Relaxed structures from a DFT study of MeOH adsorbed on fluorinated monoclinic HfO2(001), with 7.6 bridging F per nm²

They can include metastable forms and reference structures, such as a clean host or a free molecule. Learned potentials proposed many of the starting structures, and made any amorphous part.

A slab (CF16H4Hf32O57), relaxed in r2SCAN+rVV10 with the first 28 atoms held:
110
Lattice="10.179 0 0 0 10.3684 0 0 0 27" pbc="T T F"
F 4.031 1.17 5
F 9.121 1.17 5
F 4.032 6.354 5
F 9.121 6.354 5
O 4.256 3.743 5.235
O 9.346 3.743 5.235
O 4.256 8.927 5.235
O 9.346 8.927 5.235
F 1.398 0.967 5.609
F 6.487 0.967 5.609
F 1.398 6.151 5.609
F 6.488 6.151 5.609
Hf 3.034 4.912 6.149
Hf 8.123 4.912 6.149
Hf 3.034 10.096 6.149
Hf 8.123 10.096 6.149
Hf 0.001 2.387 6.374
Hf 5.09 2.387 6.374
Hf 0.001 7.572 6.374
Hf 5.09 7.572 6.374
O 1.676 3.53 6.748
O 6.765 3.53 6.748
O 1.676 8.714 6.748
O 6.765 8.714 6.748
O 3.606 1.24 7.465
O 8.695 1.24 7.466
O 3.606 6.424 7.466
O 8.695 6.424 7.465
O 4.035 3.889 7.775
O 9.13 3.89 7.772
O 4.037 9.072 7.768
O 9.128 9.073 7.767
O 0.852 1.599 8.263
O 5.942 1.599 8.261
O 0.853 6.781 8.268
O 5.94 6.783 8.264
Hf 2.455 2.779 8.671
Hf 7.551 2.773 8.663
Hf 2.461 7.96 8.666
Hf 7.551 7.955 8.661
Hf 4.704 0.228 9.111
Hf 9.795 0.226 9.109
Hf 4.707 5.411 9.113
Hf 9.807 5.405 9.121
O 6.365 4.224 9.44
O 1.266 9.4 9.45
O 6.358 9.402 9.442
O 1.277 4.218 9.469
O 3.136 1.33 10.056
O 8.229 1.323 10.051
O 3.137 6.509 10.065
O 8.234 6.507 10.057
O 8.712 3.843 10.347
O 3.611 9.032 10.339
O 8.702 9.027 10.336
O 3.622 3.853 10.361
O 5.479 0.95 10.945
O 0.398 0.954 10.949
O 0.394 6.127 10.974
O 5.485 6.129 10.951
Hf 7.138 4.937 11.28
Hf 2.072 4.954 11.325
Hf 2.052 10.129 11.284
Hf 7.136 10.133 11.272
Hf 4.292 2.406 11.74
Hf 9.403 2.404 11.734
Hf 4.277 7.57 11.735
Hf 9.375 7.582 11.728
O 5.949 3.517 12.091
O 0.845 3.558 12.138
O 0.805 8.751 12.121
O 5.902 8.752 12.115
O 2.709 1.29 12.641
O 7.823 1.281 12.629
O 7.782 6.47 12.644
O 2.694 6.487 12.668
O 8.262 3.942 12.928
O 3.147 9.125 12.916
O 8.24 9.12 12.908
O 3.189 3.952 12.974
O 5.087 1.614 13.64
O 5.041 6.862 13.62
O 10.161 1.663 13.668
O 10.095 6.871 13.684
Hf 6.778 2.726 13.989
Hf 1.682 2.789 14.027
Hf 1.645 7.951 14.004
Hf 6.738 7.959 13.972
Hf 8.823 0.249 14.248
Hf 3.712 0.26 14.248
Hf 8.772 5.443 14.267
Hf 3.734 5.486 14.403
F 5.402 4.127 14.666
F 0.268 4.24 14.754
F 0.299 9.419 14.781
F 5.379 9.394 14.768
O 2.499 1.421 15.183
O 7.584 1.38 15.18
O 7.441 6.538 15.188
O 2.365 6.596 15.203
F 2.708 3.978 15.443
F 7.834 3.952 15.4
F 2.762 9.147 15.388
F 7.85 9.112 15.368
H 5.86 5.937 16.075
O 4.895 5.968 16.26
H 5.044 7.959 16.884
C 4.621 7.01 17.219
H 3.542 7.102 17.282
H 5.045 6.725 18.18

A slab (CF16H4Hf32O57), relaxed in r2SCAN+rVV10 with the first 28 atoms held:
110
Lattice="10.179 0 0 0 10.3684 0 0 0 27" pbc="T T F"
F 4.031 1.17 5
F 9.121 1.17 5
F 4.032 6.354 5
F 9.121 6.354 5
O 4.256 3.743 5.235
O 9.346 3.743 5.235
O 4.256 8.927 5.235
O 9.346 8.927 5.235
F 1.398 0.967 5.609
F 6.487 0.967 5.609
F 1.398 6.151 5.609
F 6.488 6.151 5.609
Hf 3.034 4.912 6.149
Hf 8.123 4.912 6.149
Hf 3.034 10.096 6.149
Hf 8.123 10.096 6.149
Hf 0.001 2.387 6.374
Hf 5.09 2.387 6.374
Hf 0.001 7.572 6.374
Hf 5.09 7.572 6.374
O 1.676 3.53 6.748
O 6.765 3.53 6.748
O 1.676 8.714 6.748
O 6.765 8.714 6.748
O 3.606 1.24 7.465
O 8.695 1.24 7.466
O 3.606 6.424 7.466
O 8.695 6.424 7.465
O 4.037 3.888 7.768
O 9.128 3.889 7.767
O 4.035 9.073 7.774
O 9.13 9.074 7.771
O 0.854 1.597 8.268
O 5.941 1.598 8.264
O 0.852 6.784 8.263
O 5.942 6.783 8.261
Hf 2.461 2.776 8.666
Hf 7.551 2.771 8.661
Hf 2.455 7.963 8.671
Hf 7.551 7.957 8.663
Hf 4.707 0.227 9.113
Hf 9.807 0.222 9.121
Hf 4.704 5.412 9.111
Hf 9.795 5.41 9.109
O 1.266 4.216 9.45
O 6.358 4.218 9.442
O 6.365 9.408 9.44
O 1.277 9.402 9.469
O 3.137 1.325 10.064
O 8.234 1.323 10.058
O 3.135 6.514 10.057
O 8.229 6.508 10.051
O 3.611 3.848 10.339
O 8.702 3.843 10.336
O 8.712 9.027 10.347
O 3.622 9.037 10.361
O 0.398 6.139 10.949
O 5.479 6.134 10.945
O 0.395 0.943 10.973
O 5.485 0.945 10.95
Hf 2.052 4.945 11.284
Hf 7.135 4.949 11.272
Hf 2.071 10.138 11.325
Hf 7.138 10.122 11.28
Hf 4.277 2.386 11.735
Hf 9.375 2.397 11.727
Hf 4.292 7.59 11.74
Hf 9.403 7.588 11.734
O 0.805 3.568 12.121
O 5.902 3.568 12.115
O 0.845 8.742 12.138
O 5.949 8.702 12.092
O 7.782 1.286 12.644
O 2.709 6.475 12.641
O 7.823 6.465 12.63
O 2.694 1.302 12.667
O 3.147 3.941 12.916
O 8.241 3.936 12.908
O 8.262 9.126 12.929
O 3.188 9.137 12.974
O 5.042 1.678 13.619
O 5.087 6.799 13.64
O 10.095 1.687 13.683
O 10.161 6.848 13.668
Hf 1.645 2.768 14.003
Hf 6.739 2.775 13.972
Hf 6.778 7.911 13.989
Hf 1.682 7.973 14.028
Hf 3.713 5.444 14.248
Hf 8.823 5.434 14.248
Hf 8.772 0.259 14.267
Hf 3.734 0.302 14.403
F 5.402 9.312 14.668
F 0.298 4.234 14.781
F 5.379 4.209 14.768
F 0.268 9.424 14.754
O 2.365 1.412 15.202
O 7.442 1.355 15.188
O 2.499 6.606 15.183
O 7.584 6.565 15.181
F 7.849 3.929 15.368
F 2.762 3.963 15.388
F 7.834 9.137 15.4
F 2.708 9.163 15.443
H 5.859 0.752 16.078
O 4.894 0.788 16.26
H 5.064 2.774 16.896
C 4.623 1.831 17.22
H 3.544 1.935 17.269
H 5.032 1.534 18.185
